Relaxed surfaces of BNCH2 (Pmm2)

Miller indices refer to the conventional cell with roughly a = 2.5 Å, b = 7.0 Å, c = 4.3 Å. A slab's termination, or an adsorbate's site, needn't be the most stable one. Unless it was free, the lattice is the bulk crystal's, which may come from another functional.

A (010) slab (4 B, 4 C, 8 H and 4 N atoms), relaxed in r2SCAN+rVV10 with the first 10 atoms held:
20
Lattice="2.5141 0 0 0 4.3293 0 0 0 24.5246" pbc="T T F"
B 1.257 0.71 10.954
N 0 1.431 10.954
B 0 2.877 10.954
N 1.257 3.596 10.954
H 0 0.009 13.57
H 1.257 2.171 13.57
C 1.257 2.835 14.444
C 0 3.674 14.444
H 0 0.009 15.318
H 1.257 2.171 15.318
H 0 0.017 6.583
H 1.257 2.185 6.58
C 1.257 2.845 7.456
C 0 3.684 7.457
H 0 0.017 8.332
H 1.257 2.18 8.328
B 1.257 0.73 17.941
N 0 1.45 17.94
B 0 2.895 17.94
N 1.257 3.615 17.944

A (010) slab (8 B, 8 C, 16 H and 8 N atoms), relaxed in r2SCAN+rVV10:
40
Lattice="2.5141 0 0 0 8.6586 0 0 0 27.1409" pbc="T T F"
H 1.257 5.624 6.727
C 1.257 6.714 6.765
C 0 7.349 6.789
H 0 8.439 6.835
H 0 2.664 7.025
H 1.257 2.665 7.025
B 1.257 0.933 10.067
N 0 1.655 10.06
B 0 3.1 10.06
N 1.257 3.82 10.058
B 1.257 5.266 10.081
N 0 5.984 10.095
B 0 7.429 10.084
N 1.257 8.149 10.081
H 0 0.237 12.704
H 1.257 2.403 12.684
H 0 4.57 12.689
H 1.257 6.729 12.709
C 1.257 3.065 13.56
C 0 3.904 13.561
C 1.257 7.395 13.581
C 0 8.233 13.58
H 1.257 2.4 14.432
H 0 4.566 14.437
H 0 0.241 14.452
H 1.257 6.733 14.457
N 0 1.655 17.046
B 1.257 0.937 17.06
B 0 3.1 17.057
N 1.257 3.82 17.06
B 1.257 5.262 17.073
N 0 5.984 17.081
B 0 7.43 17.08
N 1.257 8.149 17.083
H 0 6.994 20.116
H 1.257 6.995 20.116
H 0 4.11 20.306
H 1.257 1.295 20.414
C 1.257 2.385 20.376
C 0 3.02 20.352

A (031) slab (12 B, 12 C, 24 H and 12 N atoms), relaxed in r2SCAN+rVV10 with the first 24 atoms held:
60
Lattice="2.5141 0 0 0 14.7448 0 0 0 25.993" pbc="T T F"
H 1.257 0.674 10.689
B 0 6.347 10.768
N 1.257 6.981 11.108
H 0 12.686 11.205
H 0 2.582 11.715
C 1.257 0.845 11.773
B 1.257 8.252 11.792
N 0 8.887 12.133
C 0 1.583 12.17
H 1.257 14.591 12.229
H 1.257 4.487 12.739
B 0 10.161 12.818
N 1.257 10.794 13.158
H 0 1.755 13.254
C 1.257 4.658 13.823
H 0 6.396 13.764
B 1.257 12.066 13.842
C 0 5.397 14.22
N 0 12.701 14.183
H 1.257 3.66 14.278
H 1.257 8.301 14.788
B 0 13.974 14.867
N 1.257 14.607 15.208
H 0 5.568 15.304
H 1.257 7.645 6.448
B 0 13.46 6.683
N 1.257 14.083 7.001
H 0 9.564 7.435
C 1.257 7.83 7.529
B 1.257 0.645 7.693
C 0 8.577 7.914
N 0 1.267 8.015
H 1.257 6.841 8.007
B 0 2.553 8.705
H 1.257 11.525 8.668
N 1.257 3.177 9.034
H 0 8.766 8.995
H 0 13.469 9.648
B 1.257 4.45 9.734
C 1.257 11.73 9.748
N 0 5.075 10.073
C 0 12.479 10.127
H 1.257 10.745 10.23
H 0 10.238 15.807
B 1.257 1.134 15.899
C 1.257 8.494 15.871
N 0 1.765 16.233
C 0 9.237 16.261
H 1.257 7.512 16.357
B 0 3.054 16.908
H 1.257 12.226 16.988
N 1.257 3.677 17.224
H 0 9.402 17.345
B 1.257 5.045 17.854
H 0 14.173 17.948
N 0 5.621 18.094
C 1.257 12.437 18.066
C 0 13.189 18.438
H 1.257 11.457 18.558
H 0 13.392 19.515

A (021) slab (10 B, 10 C, 20 H and 10 N atoms), relaxed in r2SCAN+rVV10 with the first 17 atoms held:
50
Lattice="2.5141 0 0 0 11.1219 0 0 0 26.9816" pbc="T T F"
B 1.257 0.553 11.788
H 0 5.019 12.028
H 1.257 7.8 12.024
N 0 1.114 12.24
B 0 2.239 13.147
C 1.257 7.768 13.121
H 1.257 6.703 13.385
H 0 9.487 13.384
N 1.257 2.799 13.599
C 0 8.421 13.648
B 1.257 3.923 14.505
H 1.257 0.048 14.742
H 0 8.39 14.745
N 0 4.484 14.957
C 1.257 0.017 15.839
B 0 5.61 15.865
H 1.257 10.073 16.102
H 1.257 0.948 6.431
C 1.257 0.931 7.527
B 0 6.627 7.694
H 0 2.652 7.753
H 1.257 10.991 7.812
C 0 1.594 8.042
N 1.257 7.178 8.136
H 0 1.584 9.141
B 1.257 8.32 9.07
H 1.257 4.354 9.319
N 0 8.866 9.513
C 1.257 4.351 10.418
B 0 9.998 10.43
H 0 6.076 10.642
H 1.257 3.292 10.707
C 0 5.015 10.93
N 1.257 10.55 10.873
H 0 1.738 16.079
N 1.257 6.159 16.324
C 0 0.674 16.359
B 1.257 7.264 17.264
H 0 0.659 17.453
N 0 7.813 17.72
H 1.257 2.718 18.518
B 0 8.986 18.59
N 1.257 9.557 18.982
H 0 4.762 19.201
C 1.257 3.077 19.554
B 1.257 10.889 19.696
C 0 3.86 19.833
N 0 0.302 19.942
H 1.257 2.158 20.181
H 0 4.215 20.87

A (133) slab (22 B, 22 C, 44 H and 22 N atoms), relaxed in r2SCAN+rVV10 with the first 49 atoms held:
110
Lattice="8.6965 0 0 -2.1552 7.9262 0 0 0 27.3877" pbc="T T F"
B -0.723 6.744 11.001
N 0.725 6.745 10.999
B 3.624 6.745 11
N 5.073 6.745 10.999
C 6.19 2.75 11.058
H 2.171 1.709 11.15
H 6.52 1.708 11.152
H 2.171 3.248 11.978
H 6.52 3.247 11.98
C 2.502 2.205 12.071
N -1.455 6.152 12.101
B 1.444 6.152 12.102
N 2.893 6.153 12.101
B 5.793 6.152 12.103
C 4.009 2.157 12.161
H -0.009 1.116 12.253
H 4.34 1.115 12.254
H -0.009 2.655 13.081
H 4.34 2.654 13.082
C 0.321 1.613 13.174
B -0.737 5.559 13.204
N 0.712 5.56 13.203
B 3.612 5.559 13.205
N 5.061 5.56 13.204
C 1.829 1.565 13.263
H 2.159 0.522 13.356
H 6.507 0.523 13.355
H 2.159 2.061 14.184
H 6.507 2.062 14.183
C 6.837 1.02 14.276
B 1.432 4.966 14.308
N 2.88 4.967 14.306
B 5.779 4.966 14.306
N 7.228 4.967 14.306
C 8.345 0.972 14.365
H 2.171 7.856 14.457
H 6.52 7.855 14.459
H -0.021 1.468 15.287
H 4.326 1.469 15.285
C 4.657 0.427 15.378
B -0.748 4.373 15.41
N 0.7 4.374 15.408
B 3.599 4.374 15.409
N 5.048 4.374 15.408
C 6.164 0.379 15.467
H -0.009 7.263 15.559
H 4.34 7.262 15.561
H 2.146 0.876 16.387
H 6.495 0.876 16.389
N 7.266 1.468 6.694
H 1.402 4.13 6.665
N 2.796 1.604 6.941
B 6.023 1.227 6.969
B 1.568 2.077 7.416
C 1.258 3.62 7.624
H -0.872 3.734 7.551
N 5.024 0.683 7.743
B 3.567 0.789 7.797
B 7.98 0.849 7.778
N 0.722 0.97 7.952
C -0.08 4.029 8.241
H 2.09 3.98 8.25
H -0.123 5.124 8.299
N 2.881 0.049 8.846
B 5.794 0.02 8.833
N 7.24 0.063 8.815
B 1.434 0.117 8.875
H 6.332 2.963 8.944
C -0.413 3.458 9.632
H -0.02 2.445 9.745
C 6.774 3.438 9.828
H 6.399 4.47 9.802
N -1.451 7.346 9.908
B 1.451 7.333 9.902
N 2.902 7.324 9.894
B 5.798 7.361 9.905
H 4.346 2.31 10.052
H 0.073 4.05 10.417
H 4.352 3.845 10.889
C 4.679 2.8 10.976
B 5.735 3.751 16.528
N 7.189 3.752 16.507
C 0.309 7.76 16.489
B 1.435 3.794 16.57
N 2.877 3.895 16.562
C 1.824 7.72 16.577
H 2.161 6.68 16.684
H 6.463 6.673 16.803
B -0.512 3.31 17.344
H 4.306 0.315 17.485
N 4.955 3.17 17.544
N 0.732 3.145 17.653
C -1.855 7.113 17.736
C -0.333 7.126 17.714
H 8.62 0.215 17.761
B 3.675 3.658 17.793
H 0.034 6.094 17.81
H 4.454 5.955 17.903
H 0.031 7.649 18.607
H 6.748 5.312 18.882
C 4.783 6.155 18.931
C 6.3 6.314 18.915
H 2.27 4.719 19.124
C 3.2 4.156 19.23
H 4.304 7.101 19.2
H 2.975 3.289 19.86
C 4.304 5.016 19.857
H 6.644 6.757 19.857
H 5.158 4.37 20.081
H 3.962 5.424 20.812
